Relaxed structures from a DFT study of C on Ge's site in Ge4Se3S (P-1)

They can include metastable forms and reference structures, such as a clean host or a free molecule. Learned potentials proposed many of the starting structures, and made any amorphous part.

A periodic cell (CGe31S8Se24), relaxed in r2SCAN+rVV10:
64
Lattice="-11.7588 0.0165 -0.0215 3.5389 -2.9523 -10.8487 -3.7098 -11.5476 0.0072" pbc="T T T"
Ge -5.881 -13.4 -9.576
Ge -6.982 -7.681 -9.563
Ge -1.061 -7.636 -9.561
Ge -4.505 -4.791 -9.479
Ge -9.327 -10.732 -9.414
Ge -3.46 -10.539 -9.446
Ge 1.529 -4.781 -9.405
Se -8.387 -13.801 -9.288
Se -9.491 -8.139 -9.257
Se -7.032 -5.121 -9.29
Se -5.988 -10.876 -9.237
Se -3.58 -8.001 -9.247
Se -1.054 -5.092 -9.249
Se -2.129 -13.737 -9.091
Se -0.105 -11.297 -9.099
C -11.922 -13.286 -8.979
S -8.851 -10.961 -7.056
S -3.034 -10.875 -7.057
Se -0.643 -8.022 -7.065
S -9.879 -5.192 -7.078
S -4.034 -5.123 -7.11
Se -7.663 -2.181 -7.102
Se -1.717 -2.205 -7.085
Se -6.54 -7.974 -7.049
Ge -8.808 -13.371 -6.788
Ge -9.869 -7.617 -6.769
Ge -7.506 -4.751 -6.813
Ge -1.644 -4.744 -6.767
Ge -6.463 -10.518 -6.73
Ge -0.658 -10.524 -6.66
Ge -4.011 -7.533 -6.742
Ge -2.956 -13.275 -6.649
Ge -10.261 -9.738 -4.158
Ge -7.934 -6.919 -4.171
Ge -9.001 -1.148 -4.189
Ge -4.396 -9.72 -4.124
Ge -2.059 -6.925 -4.132
Ge 0.433 -3.963 -4.142
Ge -5.462 -3.948 -4.146
Ge -3.132 -1.141 -4.139
Se -10.191 -12.277 -3.854
Se -11.293 -6.492 -3.863
Se -5.413 -6.494 -3.858
Se -4.329 -12.26 -3.829
S -7.871 -9.329 -3.817
S -2.01 -9.327 -3.786
S -8.946 -3.561 -3.826
S -3.073 -3.558 -3.811
Se -10.784 -9.35 -1.668
Se -8.367 -6.453 -1.665
Se -11.862 -3.56 -1.676
Se -5.974 -3.579 -1.65
Se -9.445 -0.666 -1.685
Se -4.887 -9.359 -1.629
Se -2.492 -6.451 -1.629
Se -3.553 -0.663 -1.639
Ge -8.502 -3.918 -1.45
Ge -13.315 -9.688 -1.427
Ge -7.404 -9.676 -1.444
Ge -10.868 -6.827 -1.36
Ge -2.62 -3.912 -1.439
Ge -4.986 -6.838 -1.349
Ge -6.054 -1.048 -1.345
Ge -0.18 -1.041 -1.313

A periodic cell (CGe31S8Se24, charge +2), relaxed in r2SCAN+rVV10:
64
Lattice="-11.7588 0.0165 -0.0215 3.5389 -2.9523 -10.8487 -3.7098 -11.5476 0.0072" pbc="T T T"
Ge -5.913 -13.361 -9.65
Ge -6.962 -7.703 -9.595
Ge -1.087 -7.609 -9.64
Ge -3.486 -10.505 -9.496
Ge -4.486 -4.798 -9.487
Ge -9.241 -10.747 -9.367
Ge 1.544 -4.866 -9.369
Se -8.404 -13.793 -9.308
Se -6.024 -10.831 -9.279
Se -9.474 -8.193 -9.265
Se -3.594 -7.978 -9.284
Se -7.027 -5.132 -9.31
Se -1.023 -5.066 -9.241
Se -2.092 -13.774 -9.139
Se -0.108 -11.321 -9.057
C -12.243 -13.057 -8.527
Se -0.659 -7.972 -7.098
Se -6.529 -7.93 -7.067
S -9.881 -5.278 -7.072
S -4.036 -5.121 -7.119
Se -7.622 -2.248 -7.073
Se -1.83 -2.178 -7.101
S -8.794 -10.966 -7.027
S -3.112 -10.805 -7.024
Ge -8.639 -13.351 -6.782
Ge -6.41 -10.482 -6.757
Ge -9.889 -7.704 -6.768
Ge -3.997 -7.523 -6.77
Ge -7.514 -4.92 -6.833
Ge -1.662 -4.718 -6.761
Ge -0.836 -10.367 -6.363
Ge -3.197 -13.1 -6.245
Ge -10.235 -9.759 -4.154
Ge -4.414 -9.662 -4.187
Ge -7.909 -6.938 -4.162
Ge -2.028 -6.877 -4.181
Ge -11.272 -3.965 -4.176
Ge -5.45 -3.967 -4.137
Ge -8.984 -1.174 -4.102
Ge -3.184 -1.182 -4.148
Se -10.191 -12.302 -3.86
Se -4.347 -12.247 -3.932
S -1.982 -9.33 -3.91
Se -11.259 -6.494 -3.901
Se -5.392 -6.507 -3.856
S -7.856 -9.356 -3.832
S -8.898 -3.573 -3.825
S -3.059 -3.577 -3.814
Se -10.773 -9.353 -1.684
Se -4.845 -9.404 -1.677
Se -8.348 -6.472 -1.67
Se -2.459 -6.482 -1.659
Se -11.832 -3.588 -1.709
Se -9.433 -0.669 -1.658
Se -3.51 -0.68 -1.66
Se -5.939 -3.602 -1.638
Ge -13.296 -9.677 -1.518
Ge -7.373 -9.691 -1.469
Ge -4.948 -6.876 -1.369
Ge -10.857 -6.821 -1.391
Ge -8.466 -3.939 -1.434
Ge -2.593 -3.943 -1.448
Ge -0.156 -1.097 -1.38
Ge -6.019 -1.072 -1.347

A periodic cell (CGe31S8Se24, charge +1, atomic moments summing to 0.6 μB), relaxed in r2SCAN+rVV10:
64
Lattice="-11.7588 0.0165 -0.0215 3.5389 -2.9523 -10.8487 -3.7098 -11.5476 0.0072" pbc="T T T"
Ge -5.891 -13.383 -9.613
Ge -6.972 -7.695 -9.592
Ge -1.067 -7.625 -9.597
Ge -3.46 -10.522 -9.473
Ge -4.494 -4.799 -9.482
Ge -9.256 -10.743 -9.402
Ge 1.542 -4.844 -9.395
Se -8.397 -13.798 -9.291
Se -5.994 -10.859 -9.261
Se -9.479 -8.165 -9.263
Se -3.577 -7.992 -9.259
Se -7.029 -5.127 -9.293
Se -1.034 -5.082 -9.238
Se -2.151 -13.757 -9.076
Se -0.099 -11.302 -9.086
C -12.15 -13.125 -8.65
Se -6.529 -7.956 -7.071
Se -0.644 -8.004 -7.084
S -9.878 -5.242 -7.076
S -4.03 -5.121 -7.113
Se -1.77 -2.192 -7.095
S -8.823 -10.972 -7.046
S -3.053 -10.846 -7.049
Se -7.646 -2.22 -7.039
Ge -8.732 -13.366 -6.783
Ge -9.871 -7.664 -6.767
Ge -7.513 -4.846 -6.822
Ge -1.648 -4.731 -6.758
Ge -6.434 -10.504 -6.745
Ge -4 -7.527 -6.749
Ge -0.7 -10.472 -6.588
Ge -3.051 -13.213 -6.523
Ge -10.252 -9.751 -4.153
Ge -7.921 -6.929 -4.169
Ge -11.31 -3.953 -4.168
Ge -4.396 -9.704 -4.138
Ge -2.048 -6.914 -4.147
Ge -5.458 -3.964 -4.139
Ge -3.139 -1.159 -4.14
Ge -9.004 -1.143 -4.14
Se -10.194 -12.291 -3.856
Se -4.321 -12.263 -3.886
Se -11.282 -6.49 -3.881
Se -5.402 -6.507 -3.86
S -7.866 -9.339 -3.818
S -1.997 -9.329 -3.825
S -8.933 -3.554 -3.822
S -3.069 -3.568 -3.812
Se -10.778 -9.344 -1.676
Se -8.358 -6.462 -1.672
Se -11.85 -3.575 -1.689
Se -9.445 -0.664 -1.666
Se -4.873 -9.372 -1.642
Se -2.476 -6.457 -1.641
Se -5.958 -3.585 -1.65
Se -3.537 -0.67 -1.647
Ge -13.306 -9.674 -1.466
Ge -7.392 -9.685 -1.452
Ge -10.859 -6.82 -1.378
Ge -4.965 -6.846 -1.357
Ge -8.485 -3.928 -1.446
Ge -2.609 -3.92 -1.44
Ge -0.18 -1.062 -1.364
Ge -6.04 -1.056 -1.346

A periodic cell (CGe31S8Se24), relaxed in r2SCAN+rVV10:
64
Lattice="-11.7588 0.0165 -0.0215 3.5389 -2.9523 -10.8487 -3.7098 -11.5476 0.0072" pbc="T T T"
Ge -11.72 -13.417 -9.467
Ge -5.838 -13.418 -9.488
Ge -3.478 -10.495 -9.513
Ge -1.145 -7.675 -9.543
Ge -6.96 -7.648 -9.532
Ge -9.353 -10.612 -9.372
Ge 1.378 -4.878 -9.386
Ge -4.509 -4.764 -9.418
Se -9.468 -8.075 -9.256
Se -2.441 -13.877 -9.203
Se -8.332 -13.78 -9.182
Se -5.958 -10.889 -9.16
Se -3.649 -7.977 -9.223
Se -7.041 -5.112 -9.213
Se -0.146 -10.892 -9.125
Se -1.146 -5.177 -9.142
C -0.831 -10.438 -7.283
S -2.593 -10.822 -7.208
Se -0.706 -8.43 -7.105
S -9.961 -5.248 -7.053
S -8.876 -10.906 -7.014
Se -6.567 -7.957 -7.012
S -4.072 -5.106 -7.042
Se -7.606 -2.206 -6.987
Se -1.62 -2.168 -7.001
Ge -9.907 -7.733 -6.77
Ge -8.8 -13.327 -6.678
Ge -2.739 -13.286 -6.735
Ge -6.489 -10.49 -6.679
Ge -4.033 -7.519 -6.698
Ge -7.574 -4.779 -6.717
Ge -1.67 -4.72 -6.675
Ge -12.712 -12.658 -4.174
Ge -10.269 -9.725 -4.154
Ge -7.925 -6.938 -4.163
Ge -4.349 -9.708 -4.11
Ge -2.059 -6.935 -4.122
Ge -5.458 -3.952 -4.143
Ge 0.419 -3.951 -4.138
Ge -3.12 -1.133 -4.138
Se -11.309 -6.481 -3.864
Se -10.189 -12.262 -3.836
Se -4.306 -12.244 -3.841
S -7.872 -9.341 -3.798
S -1.974 -9.331 -3.779
Se -5.409 -6.499 -3.84
S -3.07 -3.554 -3.81
S -8.96 -3.535 -3.822
Se -8.376 -6.432 -1.67
Se -11.86 -3.546 -1.673
Se -9.432 -0.65 -1.664
Se -10.776 -9.347 -1.65
Se -4.893 -9.349 -1.623
Se -2.489 -6.446 -1.627
Se -5.976 -3.575 -1.649
Se -3.558 -0.684 -1.629
Ge -13.297 -9.672 -1.425
Ge -7.413 -9.69 -1.417
Ge -10.869 -6.825 -1.356
Ge -8.503 -3.898 -1.45
Ge -2.625 -3.908 -1.434
Ge -4.986 -6.822 -1.312
Ge -6.06 -1.049 -1.337
Ge -0.166 -1.035 -1.338

A periodic cell (CGe31S8Se24, charge +2), relaxed in r2SCAN+rVV10:
64
Lattice="-11.7588 0.0165 -0.0215 3.5389 -2.9523 -10.8487 -3.7098 -11.5476 0.0072" pbc="T T T"
Ge -3.753 -10.286 -10.015
Ge -1.251 -7.584 -9.705
Ge -11.737 -13.543 -9.49
Ge -5.849 -13.391 -9.486
Ge -6.916 -7.61 -9.522
Ge -9.23 -10.596 -9.357
Ge 1.362 -4.937 -9.41
Ge -4.479 -4.76 -9.387
Se -9.428 -8.072 -9.31
Se -2.448 -13.937 -9.231
Se -8.33 -13.776 -9.156
Se -6.076 -10.851 -9.181
Se -0.136 -10.935 -9.152
Se -3.676 -7.934 -9.152
Se -7.02 -5.075 -9.221
Se -1.159 -5.163 -9.093
C -1.089 -10.234 -7.666
S -2.567 -10.858 -7.149
Se -0.684 -8.473 -7.105
S -9.921 -5.288 -7.072
S -8.89 -10.896 -6.988
Se -6.634 -7.907 -6.977
S -4.088 -5.06 -6.983
Se -7.616 -2.196 -7.005
Se -1.594 -2.14 -6.995
Ge -9.762 -7.721 -6.832
Ge 0.975 -1.858 -6.789
Ge -8.8 -13.335 -6.659
Ge -7.543 -4.774 -6.723
Ge -6.516 -10.451 -6.632
Ge -1.696 -4.685 -6.593
Ge -4.105 -7.437 -6.5
Ge -11.299 -3.962 -4.154
Ge -10.259 -9.74 -4.099
Ge -4.315 -9.73 -4.087
Ge -7.907 -6.981 -4.142
Ge -2.031 -6.98 -4.089
Ge -5.454 -3.921 -4.112
Ge -8.987 -1.155 -4.111
Ge -3.095 -1.129 -4.126
Se -11.282 -6.515 -3.853
Se -5.406 -6.499 -3.877
Se -10.169 -12.285 -3.799
Se -4.279 -12.259 -3.832
S -7.839 -9.359 -3.787
S -1.944 -9.362 -3.757
S -8.92 -3.585 -3.76
S -3.062 -3.558 -3.802
Se -11.858 -3.581 -1.679
Se -10.758 -9.366 -1.607
Se -4.88 -9.366 -1.611
Se -2.489 -6.462 -1.612
Se -8.378 -6.441 -1.586
Se -5.956 -3.578 -1.582
Se -9.411 -0.688 -1.614
Se -3.532 -0.694 -1.611
Ge -13.278 -9.707 -1.395
Ge -7.396 -9.719 -1.419
Ge -4.971 -6.849 -1.389
Ge -8.494 -3.859 -1.385
Ge -2.614 -3.912 -1.439
Ge -10.902 -6.853 -1.341
Ge -0.152 -1.068 -1.337
Ge -6.038 -1.028 -1.304

A periodic cell (CGe31S8Se24, charge -2), relaxed in r2SCAN+rVV10:
64
Lattice="-11.7588 0.0165 -0.0215 3.5389 -2.9523 -10.8487 -3.7098 -11.5476 0.0072" pbc="T T T"
Ge -6.106 -13.306 -10.023
Ge -1.119 -7.623 -9.611
Ge -9.238 -10.618 -9.508
Ge -6.909 -7.691 -9.459
Ge -3.463 -10.582 -9.364
Ge -4.54 -4.825 -9.425
Se -8.493 -13.849 -9.273
Ge -11.815 -13.331 -9.343
Se -6.029 -10.846 -9.288
Ge 1.359 -4.704 -9.297
Se -9.396 -8.096 -9.202
Se -3.592 -8 -9.223
Se -7.049 -5.165 -9.171
Se -2.544 -13.705 -9.104
Se -1.156 -5.158 -9.081
Se 0.035 -10.73 -8.943
C -11.583 -9.906 -7.223
S -8.723 -11.094 -7.137
Se -0.692 -8.201 -7.059
Se -1.844 -2.208 -7.137
S -3.334 -10.817 -7.001
Se -6.423 -8.089 -6.967
S -4.117 -5.104 -7.037
S -9.943 -5.013 -6.997
Se -7.593 -2.2 -6.931
Ge -4.998 -1.919 -6.756
Ge -5.973 -10.654 -6.731
Ge -10.012 -7.62 -6.743
Ge -3.963 -7.515 -6.697
Ge -7.592 -4.742 -6.668
Ge -3.122 -13.178 -6.603
Ge -1.761 -4.643 -6.608
Ge -10.391 -10.102 -5.717
Ge -6.896 -12.617 -4.053
Ge -7.812 -7.151 -4.14
Ge -11.335 -4.019 -4.095
Ge -5.512 -3.882 -4.061
Ge -8.944 -1.234 -4.115
Ge -2.031 -6.946 -4.044
Ge -4.428 -9.627 -3.94
Se -10.178 -12.496 -3.809
S -7.609 -9.447 -3.785
Se -11.271 -6.552 -3.779
Se -5.34 -6.493 -3.805
S -3.117 -3.513 -3.766
Se -4.38 -12.193 -3.744
S -1.98 -9.31 -3.67
S -8.968 -3.648 -3.732
Se -10.723 -9.414 -1.603
Se -8.309 -6.556 -1.624
Se -2.463 -6.41 -1.562
Se -11.879 -3.538 -1.611
Se -9.444 -0.7 -1.603
Se -3.581 -0.696 -1.562
Ge -7.407 -9.666 -1.481
Se -5.969 -3.663 -1.53
Se -4.833 -9.331 -1.446
Ge -8.489 -4.045 -1.363
Ge -2.635 -3.871 -1.409
Ge -6.091 -1.088 -1.367
Ge -13.215 -9.695 -1.343
Ge -10.8 -6.939 -1.261
Ge -4.975 -6.783 -1.317
Ge -0.172 -1.028 -1.276

A periodic cell (CGe31S8Se24, charge -1, atomic moments summing to 0.6 μB), relaxed in r2SCAN+rVV10:
64
Lattice="-11.7588 0.0165 -0.0215 3.5389 -2.9523 -10.8487 -3.7098 -11.5476 0.0072" pbc="T T T"
Ge -6.147 -13.274 -10.041
Ge -1.058 -7.673 -9.601
Ge -6.862 -7.716 -9.48
Ge -11.817 -13.393 -9.357
Ge -9.306 -10.599 -9.367
Ge -3.491 -10.594 -9.384
Ge -4.531 -4.788 -9.432
Ge 1.343 -4.769 -9.355
Se -8.52 -13.809 -9.253
Se -6.067 -10.842 -9.271
Se -9.36 -8.08 -9.161
Se -3.533 -8.021 -9.24
Se -7.032 -5.182 -9.172
Se -2.543 -13.792 -9.097
Se -1.144 -5.196 -9.103
Se -0.069 -10.804 -8.82
C -11.717 -10.041 -7.052
S -4.098 -5.104 -7.053
Se -1.874 -2.223 -7.141
S -8.754 -11.038 -7.037
S -3.336 -10.835 -7.013
Se -0.545 -8.207 -7.037
Se -6.349 -8.09 -6.977
S -9.933 -5.117 -7.004
Se -7.629 -2.271 -6.938
Ge -5.902 -10.646 -6.71
Ge -9.814 -7.497 -6.677
Ge -3.902 -7.5 -6.726
Ge -7.533 -4.785 -6.667
Ge -5.045 -1.906 -6.72
Ge -3.168 -13.212 -6.619
Ge -1.742 -4.65 -6.628
Ge -10.355 -10.104 -5.499
Ge -9.092 -1.221 -4.157
Ge -7.819 -7.108 -4.129
Ge -11.356 -4.02 -4.097
Ge -5.45 -3.939 -4.101
Ge -3.17 -1.11 -4.089
Se -10.314 -12.386 -3.995
Ge -4.386 -9.653 -3.962
Ge -2.011 -6.971 -4.038
S -7.629 -9.397 -3.802
Se -11.255 -6.551 -3.78
Se -5.313 -6.469 -3.806
S -8.992 -3.627 -3.782
S -3.071 -3.544 -3.751
Se -4.383 -12.211 -3.74
S -1.953 -9.352 -3.697
Se -10.74 -9.39 -1.591
Se -8.306 -6.498 -1.631
Se -11.875 -3.559 -1.603
Se -6.009 -3.538 -1.617
Se -9.457 -0.69 -1.623
Se -3.635 -0.657 -1.612
Ge -7.427 -9.631 -1.499
Se -4.853 -9.307 -1.47
Se -2.435 -6.423 -1.542
Ge -6.139 -0.964 -1.488
Ge -8.512 -3.973 -1.416
Ge -2.62 -3.89 -1.384
Ge -13.247 -9.684 -1.348
Ge -10.796 -6.896 -1.268
Ge -4.945 -6.77 -1.312
Ge -0.175 -1.049 -1.265

A periodic cell (CGe31S8Se24, charge +1, atomic moments summing to 0.6 μB), relaxed in r2SCAN+rVV10:
64
Lattice="-11.7588 0.0165 -0.0215 3.5389 -2.9523 -10.8487 -3.7098 -11.5476 0.0072" pbc="T T T"
Ge -3.573 -10.443 -9.614
Ge -1.174 -7.641 -9.574
Ge -11.732 -13.5 -9.479
Ge -5.844 -13.412 -9.49
Ge -6.939 -7.633 -9.536
Ge -9.295 -10.602 -9.365
Ge 1.384 -4.916 -9.391
Ge -4.492 -4.762 -9.411
Se -9.45 -8.078 -9.275
Se -2.445 -13.919 -9.211
Se -8.332 -13.778 -9.172
Se -6.009 -10.876 -9.151
Se -0.145 -10.923 -9.181
Se -3.657 -7.963 -9.189
Se -7.026 -5.092 -9.212
Se -1.138 -5.177 -9.111
C -1.023 -10.286 -7.587
S -2.627 -10.841 -7.223
Se -0.688 -8.45 -7.09
S -9.936 -5.271 -7.054
S -8.896 -10.895 -7.005
Se -6.599 -7.937 -7.001
S -4.084 -5.082 -7.017
Se -7.604 -2.207 -7.003
Se -1.606 -2.16 -6.998
Ge -9.799 -7.724 -6.787
Ge -2.742 -13.371 -6.743
Ge -8.798 -13.327 -6.672
Ge -7.553 -4.786 -6.713
Ge -6.514 -10.47 -6.64
Ge -4.064 -7.482 -6.623
Ge -1.688 -4.703 -6.633
Ge -10.265 -9.725 -4.113
Ge -4.338 -9.713 -4.098
Ge -2.045 -6.953 -4.105
Ge -7.923 -6.941 -4.131
Ge 0.438 -3.967 -4.14
Ge -5.456 -3.935 -4.133
Ge -8.993 -1.127 -4.133
Ge -3.106 -1.128 -4.13
Se -11.294 -6.498 -3.865
Se -5.408 -6.496 -3.858
Se -10.175 -12.269 -3.818
Se -4.291 -12.246 -3.838
S -7.866 -9.344 -3.786
S -1.963 -9.347 -3.767
S -3.065 -3.553 -3.81
S -8.942 -3.55 -3.801
Se -11.858 -3.56 -1.682
Se -10.763 -9.353 -1.618
Se -4.881 -9.349 -1.62
Se -8.375 -6.441 -1.634
Se -2.496 -6.449 -1.626
Se -5.965 -3.579 -1.627
Se -9.427 -0.668 -1.633
Se -3.543 -0.687 -1.619
Ge -13.286 -9.685 -1.415
Ge -7.4 -9.7 -1.416
Ge -10.874 -6.83 -1.356
Ge -4.993 -6.82 -1.351
Ge -8.493 -3.895 -1.429
Ge -2.62 -3.906 -1.441
Ge -0.167 -1.051 -1.34
Ge -6.045 -1.048 -1.323

A periodic cell (CGe31S8Se24), relaxed in r2SCAN+rVV10:
64
Lattice="-11.7588 0.0165 -0.0215 3.5389 -2.9523 -10.8487 -3.7098 -11.5476 0.0072" pbc="T T T"
Ge -11.744 -13.433 -9.536
Ge -5.868 -13.437 -9.533
Ge -6.936 -7.672 -9.539
Ge -1.061 -7.67 -9.526
Ge -4.5 -4.809 -9.453
Ge -9.324 -10.581 -9.437
Ge -3.436 -10.576 -9.441
Ge 1.366 -4.786 -9.443
Se -7.02 -5.142 -9.255
Se -8.368 -13.823 -9.247
Se -2.486 -13.807 -9.218
Se -5.964 -10.905 -9.229
Se -0.082 -10.925 -9.201
Se -9.44 -8.044 -9.241
Se -3.562 -8.043 -9.22
Se -1.146 -5.142 -9.206
S -8.879 -10.946 -7.063
S -2.992 -10.919 -7.073
S -4.052 -5.153 -7.066
S -9.919 -5.148 -7.095
Se -6.524 -7.996 -7.025
Se -0.634 -8.004 -7.018
Se -7.636 -2.217 -7.029
Se -1.732 -2.215 -7.025
Ge -8.829 -13.36 -6.75
Ge -7.543 -4.747 -6.769
Ge -2.904 -13.329 -6.699
Ge -12.363 -10.539 -6.719
Ge -6.491 -10.547 -6.735
Ge -9.877 -7.557 -6.747
Ge -4.002 -7.567 -6.716
Ge -1.671 -4.752 -6.716
Ge -4.37 -9.727 -4.181
Ge -7.937 -6.973 -4.214
Ge -2.019 -6.881 -4.161
Ge -5.427 -3.989 -4.154
Ge -3.122 -1.181 -4.203
Ge -10.432 -9.76 -4.12
Ge 0.476 -3.752 -4.082
Se -4.306 -12.277 -3.899
Se -5.396 -6.535 -3.869
Se -11.247 -6.359 -3.883
S -7.979 -9.391 -3.839
S -1.988 -9.325 -3.84
S -3.029 -3.589 -3.822
Se -10.572 -12.375 -3.744
S -8.879 -3.128 -3.631
C -8.816 -1.325 -3.581
Se -9.391 -0.71 -1.75
Se -4.927 -9.378 -1.693
Se -10.829 -9.295 -1.654
Se -2.47 -6.469 -1.652
Se -8.356 -6.428 -1.712
Se -3.581 -0.692 -1.714
Se -5.897 -3.628 -1.642
Se -11.858 -3.526 -1.64
Ge -13.333 -9.705 -1.517
Ge -7.454 -9.706 -1.478
Ge -4.981 -6.854 -1.361
Ge -10.864 -6.75 -1.393
Ge -2.623 -3.93 -1.437
Ge -0.157 -1.012 -1.414
Ge -8.403 -3.929 -1.331
Ge -6.043 -1.109 -1.31

A periodic cell (CGe31S8Se24, charge +2), relaxed in r2SCAN+rVV10:
64
Lattice="-11.7588 0.0165 -0.0215 3.5389 -2.9523 -10.8487 -3.7098 -11.5476 0.0072" pbc="T T T"
Ge -11.752 -13.409 -9.568
Ge -1.022 -7.665 -9.582
Ge -5.882 -13.418 -9.544
Ge -3.448 -10.637 -9.486
Ge -6.954 -7.642 -9.507
Ge 1.36 -4.773 -9.462
Ge -9.326 -10.564 -9.445
Ge -4.532 -4.782 -9.407
Se -8.385 -13.807 -9.279
Se -2.503 -13.798 -9.28
Se -3.543 -8.056 -9.28
Se -7.046 -5.113 -9.256
Se -1.171 -5.127 -9.281
Se -5.978 -10.898 -9.24
Se -0.09 -10.9 -9.247
Se -9.432 -8.023 -9.237
S -8.884 -10.939 -7.075
S -2.997 -10.902 -7.13
Se -0.668 -7.976 -7.073
S -9.96 -5.112 -7.107
Se -7.651 -2.184 -7.065
Se -6.549 -7.987 -7.016
S -4.079 -5.119 -7.045
Se -1.744 -2.222 -7.048
Ge -8.846 -13.35 -6.792
Ge -2.906 -13.325 -6.784
Ge -0.602 -10.532 -6.762
Ge -9.922 -7.519 -6.753
Ge -7.583 -4.707 -6.784
Ge -1.673 -4.748 -6.76
Ge -6.496 -10.556 -6.739
Ge -4.06 -7.521 -6.671
Ge -7.924 -6.966 -4.274
Ge -5.379 -4.042 -4.274
Ge -3.049 -1.241 -4.305
Ge -4.35 -9.732 -4.195
Ge -2.03 -6.869 -4.157
Ge -10.43 -9.66 -4.091
Ge 0.297 -3.744 -4.022
Se -4.248 -12.294 -3.905
S -8.006 -9.383 -3.857
Se -5.38 -6.566 -3.926
Se -11.27 -6.319 -3.868
S -2.972 -3.653 -3.863
S -1.965 -9.316 -3.848
S -8.97 -3.023 -3.792
Se -10.588 -12.358 -3.712
C -8.578 -1.503 -3.2
Se -3.53 -0.725 -1.776
Se -4.939 -9.396 -1.722
Se -8.324 -6.506 -1.705
Se -5.858 -3.669 -1.686
Se -9.414 -0.689 -1.702
Se -10.835 -9.241 -1.637
Se -2.475 -6.511 -1.643
Se -11.885 -3.541 -1.592
Ge -7.458 -9.731 -1.495
Ge -13.329 -9.563 -1.521
Ge -4.992 -6.876 -1.4
Ge -10.839 -6.699 -1.368
Ge -2.67 -3.96 -1.447
Ge -0.257 -1.043 -1.399
Ge -5.905 -1.216 -1.126
Ge -8.169 -4.198 -0.76

A periodic cell (CGe31S8Se24, charge -2), relaxed in r2SCAN+rVV10:
64
Lattice="-11.7588 0.0165 -0.0215 3.5389 -2.9523 -10.8487 -3.7098 -11.5476 0.0072" pbc="T T T"
Ge -11.754 -13.406 -9.584
Ge -6.969 -7.714 -9.61
Ge -5.82 -13.457 -9.499
Ge -9.347 -10.532 -9.499
Ge -1.066 -7.671 -9.54
Ge 1.368 -4.808 -9.486
Se -2.485 -13.825 -9.358
Ge -3.413 -10.587 -9.379
Ge -4.435 -4.853 -9.43
Se -8.343 -13.853 -9.271
Se -6.972 -5.174 -9.266
Se -5.936 -10.938 -9.209
Se -0.093 -10.9 -9.182
Se -3.561 -8.052 -9.202
Se -9.461 -8.012 -9.215
Se -1.155 -5.14 -9.207
S -8.854 -10.94 -7.124
Se -6.527 -7.986 -7.075
S -4.045 -5.158 -7.059
S -9.949 -5.105 -7.105
Se -7.658 -2.177 -7.057
S -2.974 -10.93 -7.002
Se -0.652 -7.994 -7.02
Se -1.703 -2.232 -6.997
Ge -2.886 -13.381 -6.8
Ge -8.838 -13.334 -6.792
Ge -12.347 -10.53 -6.661
Ge -6.466 -10.525 -6.716
Ge -4.02 -7.576 -6.68
Ge -9.91 -7.516 -6.655
Ge -1.649 -4.774 -6.685
Ge -7.608 -4.688 -6.685
Ge -10.768 -2.982 -4.264
Ge -1.935 -6.931 -4.155
Ge -7.308 -12.612 -4.12
Ge -10.16 -9.808 -4.148
Ge -4.314 -9.701 -4.097
Ge -8.04 -6.808 -4.075
Ge -5.585 -3.914 -4.095
Se -9.982 -12.358 -3.915
Se -11.282 -6.513 -3.91
Se -5.492 -6.447 -3.871
S -8.611 -3.846 -3.935
S -7.832 -9.293 -3.801
S -1.959 -9.348 -3.821
S -3.202 -3.445 -3.838
C -10.428 -1.132 -3.72
Se -4.234 -12.12 -3.465
Se -9.521 -0.817 -2.055
Se -10.751 -9.479 -1.673
Se -2.52 -6.374 -1.686
Se -11.849 -3.588 -1.694
Se -4.89 -9.246 -1.635
Se -8.38 -6.531 -1.57
Ge -8.503 -3.946 -1.616
Se -5.948 -3.599 -1.586
Se -3.502 -0.653 -1.596
Ge -13.272 -9.81 -1.535
Ge -7.403 -9.635 -1.452
Ge -10.915 -6.909 -1.487
Ge -2.6 -3.827 -1.498
Ge -5.014 -6.729 -1.394
Ge -6.043 -1.049 -1.409
Ge -11.798 -1.279 -0.785

A periodic cell (CGe31S8Se24, charge -1, atomic moments summing to 0.6 μB), relaxed in r2SCAN+rVV10:
64
Lattice="-11.7588 0.0165 -0.0215 3.5389 -2.9523 -10.8487 -3.7098 -11.5476 0.0072" pbc="T T T"
Ge -5.879 -13.444 -9.595
Ge -6.945 -7.715 -9.62
Ge -1.029 -7.686 -9.569
Ge -3.419 -10.563 -9.512
Ge -9.299 -10.536 -9.484
Ge -4.458 -4.814 -9.498
Ge -11.74 -13.445 -9.446
Se -8.392 -13.822 -9.298
Se -5.942 -10.923 -9.287
Se -3.543 -8.024 -9.283
Ge 1.409 -4.794 -9.316
Se -2.478 -13.813 -9.207
Se -0.052 -10.924 -9.21
Se -9.439 -8.012 -9.22
Se -6.975 -5.19 -9.232
Se -1.1 -5.157 -9.248
S -8.814 -10.935 -7.122
S -2.993 -10.875 -7.145
Se -6.491 -7.978 -7.104
Se -0.636 -8.007 -7.05
S -4.05 -5.153 -7.135
Se -1.775 -2.217 -7.088
S -10.032 -5.119 -6.968
Se -7.661 -2.116 -6.951
Ge -8.833 -13.341 -6.79
Ge -6.42 -10.522 -6.785
Ge -3.982 -7.569 -6.77
Ge -3.013 -13.279 -6.731
Ge -12.36 -10.529 -6.729
Ge -9.896 -7.539 -6.658
Ge -1.667 -4.755 -6.734
Ge -7.79 -4.566 -6.12
Ge -10.178 -9.84 -4.168
Ge -1.888 -6.875 -4.196
Ge -10.978 -3.113 -4.168
Ge -7.285 -12.579 -4.067
Ge -4.355 -9.559 -4.145
Ge -7.91 -6.926 -4.117
Ge -5.477 -3.977 -4.08
Se -4.314 -12.041 -4
S -8.68 -3.643 -3.98
Se -9.96 -12.38 -3.905
S -1.994 -9.298 -3.858
Se -11.22 -6.555 -3.923
Se -5.376 -6.514 -3.862
S -3.148 -3.441 -3.851
S -7.815 -9.324 -3.825
C -10.696 -1.217 -3.528
Se -9.66 -0.722 -2.014
Se -10.794 -9.511 -1.702
Se -2.459 -6.394 -1.696
Se -11.795 -3.643 -1.659
Ge -13.358 -9.699 -1.555
Se -4.859 -9.343 -1.636
Se -8.335 -6.529 -1.646
Ge -8.44 -3.994 -1.633
Se -5.911 -3.634 -1.61
Ge -10.887 -6.927 -1.498
Ge -2.567 -3.858 -1.493
Se -3.483 -0.66 -1.55
Ge -7.384 -9.662 -1.445
Ge -4.94 -6.811 -1.364
Ge -6.021 -1.065 -1.401
Ge -11.713 -1.402 -0.471
